Relaxed structures from a DFT study of these cases:
- an O vacancy near the interface of amorphous Al2O3 on amorphous InGaZn4O7
- an O vacancy with added 2 F near the interface of amorphous Al2O3 on amorphous InGaZn4O7

They can include metastable forms and reference structures, such as a clean host or a free molecule. Learned potentials proposed many of the starting structures, and made any amorphous part.

A periodic cell (Al52F2Ga11In11O154Zn44, charge +2), relaxed in r2SCAN:
274
Lattice="11 0 0 0 11 0 0 0 25.5228" pbc="T T T"
O 2.191 0.307 0.05
Al 3.628 1.343 0.063
Zn 3.584 4.384 0.053
Zn 0.551 1.31 0.169
O 5.535 3.901 0.177
O 8.563 7.748 0.186
Zn 2.295 6.923 0.325
Al 10.684 4.578 0.362
Zn 10.531 7.902 0.415
Zn 5.099 8.641 0.387
Ga 6.663 0.503 0.497
O 7.008 9.729 0.596
In 7.555 5.819 0.651
O 3.217 8.814 0.791
Zn 8.631 2.317 1.405
O 3.002 5.59 1.454
O 6.028 7.203 1.463
O 3.972 1.869 1.722
O 10.431 1.554 1.829
O 6.898 1.363 2.111
O 7.768 4 2.06
O 0.869 7.604 2.095
In 7.761 8.462 2.125
O 10.846 4.475 2.162
In 5.719 3.19 2.26
Zn 4.475 6.498 2.382
Zn 1.355 5.713 2.569
O 8.727 6.634 2.62
Zn 2.367 8.868 2.603
Zn 10.717 10.891 2.76
Ga 3.051 0.939 3.038
O 9.548 9.368 2.984
O 1.677 10.655 3.054
Zn 0.332 2.768 3.158
O 4.868 4.853 3.344
Zn 10.469 7.646 3.499
In 8.952 4.814 3.631
O 3.81 7.892 3.626
O 6.973 9.611 3.684
Zn 6.339 0.604 3.823
O 2.157 2.405 3.819
O 4.414 10.963 3.815
O 5.549 2.461 4.354
Zn 5.283 8.925 4.412
O 1.944 5.466 4.453
Ga 8.689 10.004 4.625
O 10.192 3.342 4.719
In 3.398 3.849 4.651
O 10.308 0.164 4.793
Zn 5.729 5.75 4.842
O 0.937 8.355 4.841
O 9.949 6.3 5.076
Zn 2.62 7.298 5.072
Zn 1.074 10.311 5.107
O 7.555 5.008 5.261
O 7.722 0.455 5.381
O 6.343 7.378 5.599
Zn 4.312 0.528 5.668
In 0.373 4.808 5.75
Zn 9.459 1.572 5.898
Ga 8.129 6.839 5.918
O 8.906 8.647 5.859
O 2.462 0.209 6.145
In 6.471 3.222 6.122
O 4.665 4.596 6.089
O 5.099 9.756 6.169
O 1.843 3.565 6.638
In 10.765 7.935 6.575
O 3.328 7.734 6.835
Zn 6.66 10.795 6.899
O 5.419 1.445 6.995
Zn 1.547 1.633 6.962
O 8.236 2.487 7.123
Zn 5.367 8.195 7.276
O 0.597 6.156 7.425
Zn 2.796 9.595 7.384
O 10.72 1.479 7.543
O 0.803 9.448 7.479
O 8.715 6.831 7.741
Zn 4.713 5.08 7.954
O 6.316 4.041 8.176
Zn 2.373 6.761 8.188
O 6.665 9.54 8.393
Zn 4.276 1.157 8.542
Ga 2.023 3.788 8.502
O 5.608 6.725 8.502
Zn 9.805 2.862 8.574
Zn 0.051 10.827 8.568
Zn 7.101 2.357 8.745
O 2.574 2.049 8.819
Zn 7.34 5.588 8.874
Zn 10.266 5.717 8.916
O 3.88 10.259 8.87
O 3.148 5.099 9.078
In 8.31 8.477 9.103
O 0.441 3.97 9.406
O 8.845 4.442 9.366
O 9.504 10.105 9.588
O 5.789 1.414 9.83
O 2.385 7.662 9.834
O 8.633 2.01 10.055
Zn 5.629 10.259 10.145
O 10.428 7.134 10.227
O 1.172 10.926 10.186
O 7.508 7.035 10.377
Zn 5.495 7.222 10.376
In 2.833 9.566 10.623
Ga 8.556 0.319 10.741
In 2.193 1.63 10.936
Ga 1.084 7.19 11.018
Ga 8.467 3.652 11.144
Ga 5.412 2.539 11.233
Zn 3.452 5.087 11.212
O 4.744 8.779 11.21
O 3.693 3.174 11.323
O 6.643 3.953 11.277
Zn 10.802 9.85 11.284
O 7.208 10.252 11.263
Zn 0.402 4.364 11.358
O 3.799 0.324 11.56
Zn 8.945 6.959 11.691
O 9.633 4.96 11.876
O 4.917 6.122 11.934
O 1.696 5.721 12.041
O 1.189 8.727 12
O 9.789 0.252 12.102
O 0.771 2.645 12.172
O 9.392 8.631 12.626
Zn 6.468 5.306 12.746
O 8.586 2.559 12.795
F 1.759 0.125 12.919
F 5.756 1.818 12.898
Ga 10.272 1.769 12.942
Zn 4.708 7.837 12.986
Zn 7.732 9.618 13.035
Al 3.461 0.26 13.295
O 7.941 6.345 13.547
Zn 0.005 8.587 13.672
Zn 9.697 5.532 13.77
O 2.981 7.51 13.865
Al 2.041 6.023 13.997
Zn 1.702 2.641 14.131
Zn 4.642 3.091 14.145
O 6.266 8.386 14.07
O 3.364 1.697 14.204
O 2.788 4.386 14.192
O 0.242 6.645 14.267
O 4.069 9.945 14.334
O 6.418 4.122 14.395
O 0.076 1.476 14.529
Ga 8.029 3.12 14.495
O 7.188 10.644 14.606
O 9.734 3.896 14.733
O 1.155 9.589 14.891
Al 7.502 7.392 14.953
Al 2.778 8.847 14.99
Al 5.705 9.841 15.221
Al 0.319 0.053 15.521
O 8.991 7.872 15.81
O 7.889 1.921 15.88
Al 8.085 0.199 15.982
O 4.371 5.699 16.002
O 1.885 6.009 15.959
O 9.693 10.458 15.956
O 4.644 3.277 16.144
Al 2.998 4.437 16.085
Al 5.946 4.823 16.089
Al 0.274 6.714 16.118
O 1.431 3.304 16.178
Al 10.687 3.818 16.2
O 6.763 6.438 16.21
O 5.305 0.196 16.535
O 3.145 8.374 16.626
O 6.275 8.92 16.668
O 10.223 5.486 16.784
O 0.951 0.575 16.995
O 7.486 4.208 16.979
Al 9.716 8.98 16.952
Al 4.862 1.812 17.113
O 0.32 8.203 17.091
O 9.882 2.887 17.369
Al 3.498 6.508 17.392
Al 1.609 2.051 17.5
Al 7.983 2.553 17.614
O 7.701 0.006 17.737
Al 8.639 5.381 17.652
Al 6.398 7.48 17.785
O 3.283 1.591 17.911
O 3.055 4.708 17.888
Al 1.896 8.649 17.895
Al 6.042 10.249 17.958
O 6.176 2.396 18.214
O 5.014 6.541 18.425
O 7.768 6.614 18.57
O 2.402 7.165 18.638
O 9.47 9.436 18.662
O 2.212 10.074 18.832
O 1.112 2.951 18.927
O 5.947 8.829 19.069
Al 3.311 0.399 19.241
O 8.763 1.895 19.164
Al 10.203 3.062 19.183
O 9.155 4.566 19.197
Al 8.909 0.127 19.252
O 5.074 0.168 19.303
Al 2.511 4.183 19.475
Al 5.739 3.112 19.751
O 3.937 3.109 20.105
O 6.444 4.708 20.085
O 1.138 5.277 20.086
Al 5.181 5.947 20.083
O 0.73 8.42 20.116
Al 9.996 8.514 20.062
Al 8.149 5.639 20.209
O 10.674 0.252 20.266
Al 2.02 6.946 20.35
Al 1.181 10.158 20.424
O 9.313 7.01 20.477
O 3.564 5.579 20.641
Al 5.025 8.655 20.575
O 7.734 10.78 20.572
Al 6.088 0.348 20.845
O 2.443 0.448 20.796
O 10.566 3.008 20.986
O 3.294 8.339 20.981
O 5.893 2.067 21.164
O 5.85 7.172 21.191
Al 0.593 4.352 21.453
Al 10.752 1.399 21.701
O 9.533 9.192 21.659
O 5.276 10.002 21.661
Al 4.232 2.638 21.862
O 2.207 3.745 22.08
O 8.37 5.567 22.064
O 1.825 6.635 22.154
Al 9.03 7.314 22.207
Al 8.39 10.472 22.243
O 0.956 10.069 22.357
O 9.228 1.114 22.528
Al 3.292 5.339 22.526
Al 2.357 0.317 22.59
O 3.957 1.153 22.795
O 4.717 4.089 22.824
Al 2.965 8.079 22.757
O 6.834 0.315 23.026
O 1.067 1.598 22.985
O 10.796 4.812 22.984
O 7.626 7.958 23.008
Al 5.969 7.233 23.088
O 4.205 6.84 23.167
O 10.433 7.499 23.303
O 7.559 3.384 23.402
Al 8.967 4.579 23.356
Al 10.618 9.32 23.38
Al 5.071 10.577 23.395
Al 7.898 1.661 23.549
O 3.253 9.851 23.507
Al 0.811 6.355 23.67
Al 1.652 3.257 23.804
O 8.968 9.945 23.914
Al 6.048 4.223 23.997
O 2.291 5.098 24.115
O 5.753 8.873 24.107
O 6.525 5.893 24.22
O 1.929 7.872 24.235
Al 7.701 8.891 24.564
O 3.029 2.732 24.787
Al 2.128 9.568 25.032
O 5.053 0.409 25.104
O 0.4 3.158 25.132
O 9.077 4.734 25.142
O 0.302 9.559 25.099
O 8.034 1.482 25.276
O 0.353 6.141 25.447

A periodic cell (Al52F2Ga11In11O154Zn44), relaxed in r2SCAN:
274
Lattice="11 0 0 0 11 0 0 0 25.5228" pbc="T T T"
O 2.178 0.321 0.014
Al 3.621 1.348 0.064
Zn 3.567 4.389 0.063
Zn 0.546 1.314 0.221
O 5.522 3.892 0.182
O 8.562 7.751 0.173
Al 10.681 4.57 0.359
Zn 2.245 6.971 0.398
Zn 5.087 8.637 0.386
Ga 6.649 0.503 0.514
Zn 10.514 7.906 0.451
O 7.008 9.733 0.583
In 7.562 5.81 0.673
O 3.208 8.841 0.802
Zn 8.618 2.312 1.434
O 6.006 7.194 1.429
O 2.989 5.595 1.453
O 3.954 1.88 1.716
O 10.416 1.554 1.843
O 6.87 1.372 2.122
O 7.75 3.979 2.085
O 10.846 4.471 2.147
O 0.865 7.605 2.083
In 7.742 8.446 2.123
In 5.688 3.191 2.291
Zn 4.463 6.513 2.39
Zn 1.341 5.702 2.584
O 8.688 6.594 2.558
Zn 2.356 8.895 2.646
Zn 10.731 10.889 2.804
O 9.536 9.364 2.94
O 1.674 10.678 3.034
Ga 3.044 0.95 3.058
Zn 0.332 2.778 3.166
O 4.878 4.876 3.342
Zn 10.478 7.686 3.536
O 3.791 7.898 3.624
In 8.932 4.827 3.655
O 6.942 9.569 3.657
Zn 6.324 0.588 3.822
O 2.158 2.439 3.798
O 4.415 10.965 3.782
O 5.43 2.483 4.42
O 1.945 5.468 4.441
Zn 5.229 8.98 4.444
Ga 8.654 10.02 4.59
O 10.196 3.369 4.705
In 3.414 3.854 4.679
O 10.287 0.164 4.782
Zn 5.725 5.791 4.847
O 0.923 8.365 4.827
O 9.944 6.3 5.041
Zn 2.6 7.299 5.082
O 7.662 0.435 5.339
O 7.548 5.036 5.285
Zn 1.028 10.319 5.252
Zn 4.363 0.64 5.638
O 6.354 7.415 5.587
In 0.372 4.84 5.747
O 8.935 8.643 5.772
Zn 9.45 1.606 5.862
Ga 8.125 6.884 5.949
O 2.506 0.315 6.107
O 4.655 4.673 6.101
In 6.453 3.275 6.173
O 4.986 9.795 6.204
O 1.864 3.618 6.627
In 10.751 7.974 6.609
O 3.299 7.721 6.822
Zn 6.642 10.776 6.881
Zn 1.559 1.683 6.965
O 5.464 1.469 7.066
O 8.222 2.501 7.089
Zn 5.413 8.174 7.263
O 0.853 9.558 7.324
Zn 2.979 9.653 7.284
O 0.585 6.187 7.42
O 10.738 1.542 7.511
O 8.746 6.949 7.757
Zn 4.69 5.121 7.981
O 6.242 4.012 8.242
Zn 2.366 6.815 8.201
O 6.705 9.555 8.361
Zn 9.73 2.902 8.48
Ga 1.996 3.853 8.492
O 5.596 6.746 8.546
Zn 0.071 10.865 8.502
Zn 4.265 1.198 8.562
Zn 7.019 2.283 8.698
O 2.594 2.134 8.837
Zn 7.29 5.625 8.889
Zn 10.23 5.789 8.906
O 3.872 10.327 8.921
O 3.119 5.143 9.117
O 8.831 4.494 9.277
In 8.295 8.565 9.272
O 0.412 4.004 9.376
O 9.569 10.187 9.56
O 2.302 7.703 9.845
O 5.717 1.405 9.956
O 8.553 2.069 10.022
Zn 5.668 10.211 10.089
O 1.13 10.987 10.123
O 10.383 7.193 10.231
Zn 5.484 7.268 10.399
O 7.494 7.04 10.452
In 2.777 9.592 10.606
Ga 8.614 0.38 10.724
In 2.11 1.694 10.9
Ga 8.475 3.732 11.034
Ga 1.016 7.266 11.053
O 7.365 10.11 11.066
Ga 5.45 2.743 11.16
O 6.674 4.109 11.233
Zn 3.414 5.141 11.204
O 4.697 8.825 11.216
Zn 0.412 4.393 11.316
Zn 10.803 10.038 11.347
O 3.713 3.201 11.412
O 9.636 4.985 11.798
Zn 8.966 6.997 11.754
O 3.075 0.192 11.922
O 1.663 5.764 12.024
O 4.883 6.148 11.954
O 1.136 8.818 12.018
O 9.793 0.489 12.119
O 0.797 2.704 12.161
O 9.336 8.713 12.628
Zn 6.486 5.438 12.729
O 8.542 2.713 12.814
F 5.536 10.893 12.816
F 5.939 2.192 12.979
Zn 4.65 7.866 12.987
Zn 7.617 9.634 12.954
Ga 10.272 2.014 13.111
Al 3.965 0.211 13.39
O 8.029 6.267 13.604
Zn 10.941 8.605 13.65
Zn 9.685 5.269 13.751
O 2.94 7.447 13.875
Al 1.927 5.999 13.972
Zn 1.76 2.554 14.129
Zn 4.424 3.304 14.08
O 6.295 8.303 14.086
O 3.479 1.636 14.216
Ga 7.396 2.786 14.205
O 2.763 4.383 14.183
O 0.145 6.669 14.153
O 0.346 1.178 14.323
O 10.449 3.67 14.401
O 6.259 4.242 14.376
O 4.066 9.83 14.526
O 7.266 10.546 14.659
O 1.171 9.513 14.885
Al 7.572 7.348 14.961
Al 2.764 8.746 15.034
Al 5.759 9.757 15.235
Al 0.39 10.97 15.537
O 7.848 1.919 15.757
O 9.079 7.834 15.823
O 1.678 5.899 15.88
Al 8.14 0.193 15.977
O 4.319 5.742 16.02
Al 0.087 6.726 15.989
O 9.737 10.452 15.985
Al 10.789 3.788 16.099
Al 2.936 4.476 16.111
Al 5.882 4.843 16.099
O 1.523 3.214 16.202
O 4.629 3.296 16.152
O 6.852 6.406 16.259
O 5.346 0.184 16.539
O 10.054 5.409 16.553
O 3.103 8.259 16.674
O 6.316 8.896 16.708
O 0.952 0.522 17.027
O 7.391 4.162 16.982
Al 9.741 8.977 16.974
Al 4.855 1.804 17.076
O 0.3 8.13 17.118
O 9.886 2.868 17.245
Al 1.635 1.992 17.504
Al 7.978 2.549 17.545
Al 8.529 5.392 17.532
Al 3.543 6.508 17.467
O 7.735 0.029 17.723
Al 6.43 7.478 17.824
O 3.305 1.546 17.924
O 3.039 4.741 17.905
Al 1.861 8.575 17.934
Al 6.072 10.255 17.965
O 6.175 2.339 18.204
O 5.056 6.532 18.466
O 7.792 6.615 18.594
O 2.434 7.139 18.704
O 9.466 9.432 18.674
O 2.225 10.024 18.836
O 1.108 2.936 18.899
O 8.796 1.908 19.099
Al 10.215 3.078 19.095
O 9.174 4.575 19.081
O 5.983 8.83 19.095
Al 8.934 0.143 19.24
Al 3.328 0.343 19.232
O 5.085 0.134 19.319
Al 2.497 4.171 19.458
Al 5.74 3.094 19.721
O 3.937 3.119 20.092
O 6.468 4.681 20.073
O 1.147 5.265 20.102
Al 5.207 5.92 20.12
O 0.736 8.412 20.111
Al 10.002 8.498 20.061
Al 8.204 5.615 20.16
O 10.677 0.249 20.262
Al 2.043 6.925 20.39
Al 1.186 10.145 20.422
O 9.367 6.978 20.481
Al 5.039 8.644 20.589
O 7.751 10.812 20.562
O 3.583 5.582 20.676
O 2.451 0.428 20.784
Al 6.094 0.345 20.851
O 10.549 3.017 20.936
O 3.31 8.334 21.012
O 5.887 2.064 21.149
O 5.86 7.162 21.213
Al 0.587 4.333 21.452
O 9.521 9.182 21.645
Al 10.744 1.419 21.673
O 5.296 9.993 21.67
Al 4.23 2.638 21.847
O 8.379 5.542 22.035
O 2.209 3.733 22.075
O 1.832 6.633 22.175
Al 9.035 7.292 22.2
Al 8.402 10.481 22.232
O 0.958 10.055 22.354
O 9.233 1.126 22.526
Al 3.296 5.327 22.542
Al 2.353 0.312 22.582
O 3.956 1.148 22.777
O 4.721 4.078 22.825
Al 2.98 8.069 22.783
O 1.063 1.601 22.947
O 6.841 0.317 23.018
O 10.792 4.792 22.983
O 7.638 7.936 23.016
Al 5.979 7.217 23.103
O 4.215 6.824 23.193
O 10.442 7.489 23.288
O 7.553 3.371 23.405
Al 8.954 4.573 23.355
Al 10.622 9.307 23.382
Al 5.072 10.574 23.397
O 3.256 9.848 23.51
Al 7.905 1.653 23.564
Al 0.819 6.348 23.686
Al 1.648 3.247 23.8
O 8.971 9.946 23.898
Al 6.042 4.209 24.012
O 2.278 5.081 24.112
O 5.756 8.867 24.103
O 6.547 5.871 24.215
O 1.939 7.864 24.254
Al 7.705 8.891 24.562
O 3.033 2.733 24.772
Al 2.123 9.573 25.036
O 5.049 0.416 25.097
O 0.399 3.146 25.128
O 9.071 4.718 25.14
O 0.298 9.547 25.094
O 8.028 1.476 25.291
O 0.336 6.139 25.444

A periodic cell (Al52F2Ga11In11O154Zn44), relaxed in r2SCAN:
274
Lattice="11 0 0 0 11 0 0 0 25.5228" pbc="T T T"
Al 3.63 1.362 0.046
Zn 3.57 4.401 0.05
Zn 0.551 1.323 0.204
O 5.521 3.895 0.174
O 8.564 7.752 0.181
Al 10.69 4.575 0.352
Zn 2.246 6.981 0.394
Zn 10.519 7.906 0.434
Zn 5.089 8.645 0.39
Ga 6.659 0.508 0.52
O 7.019 9.74 0.589
In 7.567 5.817 0.667
O 3.212 8.851 0.805
Zn 8.618 2.32 1.432
O 2.983 5.599 1.444
O 6.009 7.199 1.436
O 3.944 1.888 1.703
O 10.414 1.552 1.828
O 6.877 1.374 2.127
O 7.747 3.995 2.065
O 10.841 4.468 2.142
O 0.864 7.601 2.077
In 7.735 8.451 2.126
In 5.688 3.199 2.272
Zn 4.453 6.521 2.378
Zn 1.339 5.698 2.577
O 8.701 6.605 2.578
Zn 2.342 8.898 2.639
Zn 10.698 10.888 2.795
Ga 3.023 0.947 3.026
O 9.518 9.358 2.957
O 1.647 10.677 3.019
Zn 0.314 2.772 3.158
O 4.848 4.878 3.322
Zn 10.451 7.659 3.499
O 3.771 7.894 3.62
In 8.916 4.817 3.65
O 6.926 9.574 3.658
Zn 6.295 0.615 3.839
O 2.138 2.423 3.792
O 4.387 10.967 3.771
O 5.457 2.509 4.362
O 1.921 5.448 4.441
Zn 5.232 8.95 4.435
Ga 8.623 10.005 4.608
O 10.165 3.35 4.694
In 3.401 3.835 4.652
O 10.246 0.157 4.782
Zn 5.693 5.766 4.831
O 0.893 8.347 4.807
O 9.925 6.285 5.052
Zn 2.576 7.282 5.064
Zn 0.97 10.292 5.225
O 7.519 5.023 5.269
O 7.636 0.426 5.361
Zn 4.258 0.537 5.63
O 6.308 7.391 5.576
In 0.348 4.804 5.743
O 8.884 8.622 5.804
Zn 9.397 1.591 5.877
Ga 8.079 6.853 5.926
O 2.415 0.248 6.134
O 4.616 4.656 6.09
In 6.401 3.249 6.163
O 4.971 9.753 6.193
O 1.81 3.572 6.634
In 10.724 7.913 6.564
O 3.224 7.701 6.823
Zn 6.577 10.777 6.882
O 5.354 1.456 6.967
Zn 1.479 1.641 6.977
O 8.18 2.514 7.1
Zn 5.322 8.148 7.248
O 0.749 9.505 7.349
Zn 2.828 9.598 7.344
O 0.526 6.143 7.428
O 10.657 1.5 7.536
O 8.666 6.858 7.746
Zn 4.635 5.107 7.975
O 6.193 4.013 8.232
Zn 2.308 6.76 8.202
O 6.675 9.562 8.379
Zn 4.175 1.157 8.475
Zn 9.69 2.873 8.539
Ga 1.943 3.808 8.502
O 5.54 6.744 8.541
Zn 10.958 10.816 8.513
Zn 7.02 2.315 8.706
O 2.499 2.071 8.823
Zn 7.245 5.607 8.855
Zn 10.169 5.714 8.918
O 3.801 10.288 8.908
O 3.068 5.1 9.111
In 8.261 8.485 9.172
O 0.348 3.979 9.381
O 8.733 4.446 9.358
O 9.452 10.127 9.597
O 5.676 1.366 9.768
O 2.304 7.668 9.838
Zn 5.649 10.209 10.04
O 8.52 2.029 10.077
O 1.049 10.915 10.109
O 10.362 7.12 10.233
O 7.46 7.039 10.439
Zn 5.45 7.285 10.39
In 2.747 9.558 10.628
Ga 8.528 0.337 10.773
In 1.987 1.633 10.892
Ga 1.007 7.219 11.035
Ga 5.296 2.535 11.112
Ga 8.376 3.655 11.121
Zn 3.404 5.088 11.232
O 4.698 8.862 11.236
O 3.602 3.135 11.328
Zn 0.335 4.398 11.338
Zn 10.729 9.942 11.322
O 7.2 10.225 11.251
O 6.549 3.834 11.431
Zn 8.926 6.96 11.746
O 9.542 4.932 11.841
O 4.891 6.127 11.928
O 2.961 0.146 11.951
O 1.647 5.739 12.033
O 1.119 8.772 11.991
O 9.752 0.408 12.133
O 0.666 2.672 12.116
F 5.326 1.033 12.346
O 9.376 8.67 12.615
Zn 6.445 5.367 12.77
O 8.467 2.644 12.946
Zn 4.718 7.86 12.977
Zn 7.718 9.603 13.02
Ga 10.191 1.932 13.1
Al 3.938 0.45 13.331
O 8.005 6.273 13.617
Zn -0.001 8.633 13.658
Zn 9.684 5.314 13.785
O 2.987 7.535 13.85
Al 1.979 6.074 13.999
Zn 1.596 2.754 14.096
O 6.309 8.331 14.107
O 3.254 1.766 14.163
Zn 4.419 3.28 14.2
O 2.796 4.467 14.201
O 0.192 6.719 14.183
O 0.253 1.263 14.381
Ga 7.378 2.711 14.402
O 10.581 3.789 14.416
O 6.244 4.218 14.387
O 4.21 10.001 14.354
F 5.856 1.694 14.489
O 7.309 10.553 14.681
O 1.25 9.628 14.817
Al 2.859 8.903 14.94
Al 7.575 7.362 14.985
Al 5.791 9.81 15.28
Al 0.42 0.025 15.544
O 9.074 7.866 15.843
O 8.083 1.898 15.888
O 1.756 5.988 15.921
Al 8.196 0.169 16.029
O 4.353 5.786 16.023
Al 0.155 6.77 16.01
O 9.794 10.446 16.009
Al 10.846 3.864 16.132
Al 2.969 4.517 16.144
Al 5.898 4.862 16.114
O 1.565 3.284 16.247
O 4.617 3.349 16.242
O 6.879 6.408 16.281
O 5.344 0.159 16.605
O 10.103 5.479 16.594
O 3.188 8.406 16.591
O 6.327 8.89 16.72
O 1.018 0.562 17.023
O 7.444 4.168 16.953
Al 9.771 8.984 16.995
Al 4.907 1.817 17.096
O 0.363 8.205 17.077
O 9.983 2.955 17.299
Al 1.685 2.034 17.521
Al 8.56 5.414 17.541
Al 3.568 6.549 17.457
Al 8.077 2.591 17.581
Al 6.456 7.487 17.838
Al 1.943 8.678 17.838
O 7.767 10.949 17.761
O 3.353 1.571 17.946
O 3.059 4.805 17.936
Al 6.094 10.244 18.003
O 6.246 2.345 18.213
O 5.077 6.549 18.467
O 7.816 6.626 18.61
O 2.469 7.246 18.66
O 9.53 9.422 18.702
O 2.239 10.062 18.849
O 1.175 2.948 18.949
O 8.876 1.887 19.086
Al 10.276 3.101 19.116
O 9.168 4.567 19.101
O 6.011 8.826 19.119
Al 8.969 0.126 19.254
Al 3.357 0.37 19.253
O 5.114 0.14 19.355
Al 2.54 4.209 19.488
Al 5.782 3.097 19.725
O 3.984 3.132 20.105
O 6.487 4.693 20.075
O 1.155 5.314 20.078
Al 5.222 5.927 20.115
Al 10.042 8.494 20.094
Al 8.214 5.625 20.173
O 0.766 8.421 20.177
O 10.709 0.255 20.289
Al 2.049 6.979 20.357
Al 1.216 10.157 20.438
O 9.396 6.975 20.502
Al 5.061 8.649 20.602
O 7.784 10.82 20.579
O 3.59 5.595 20.655
O 2.482 0.435 20.806
Al 6.128 0.347 20.878
O 10.567 3.046 20.952
O 3.333 8.351 21.011
O 5.935 2.074 21.161
O 5.874 7.159 21.22
Al 0.597 4.384 21.438
Al 10.766 1.442 21.68
O 9.542 9.188 21.666
O 5.328 9.989 21.689
Al 4.284 2.64 21.849
O 8.376 5.555 22.048
O 2.208 3.772 22.056
O 1.848 6.647 22.162
Al 9.047 7.3 22.216
Al 8.43 10.493 22.246
O 0.982 10.071 22.385
O 9.258 1.142 22.541
Al 3.301 5.343 22.527
Al 2.376 0.328 22.597
O 3.989 1.158 22.785
O 4.733 4.094 22.82
Al 2.99 8.08 22.778
O 1.088 1.623 22.947
O 6.861 0.327 23.022
O 10.8 4.819 22.977
O 7.648 7.945 23.024
Al 5.989 7.224 23.106
O 4.224 6.834 23.19
O 10.451 7.5 23.307
O 7.564 3.382 23.407
Al 8.969 4.581 23.353
Al 10.638 9.318 23.391
Al 5.09 10.574 23.407
O 3.28 9.856 23.515
Al 7.919 1.667 23.567
Al 0.834 6.36 23.679
Al 1.658 3.267 23.782
O 8.985 9.955 23.914
Al 6.051 4.22 24.009
O 2.288 5.096 24.104
O 5.77 8.871 24.115
O 6.549 5.882 24.225
O 1.949 7.875 24.25
Al 7.714 8.899 24.568
O 3.043 2.747 24.754
Al 2.133 9.581 25.032
O 5.06 0.421 25.103
O 0.409 3.157 25.116
O 9.081 4.728 25.137
O 0.309 9.553 25.109
O 8.032 1.486 25.293
O 0.348 6.143 25.44
O 2.187 0.333 25.518
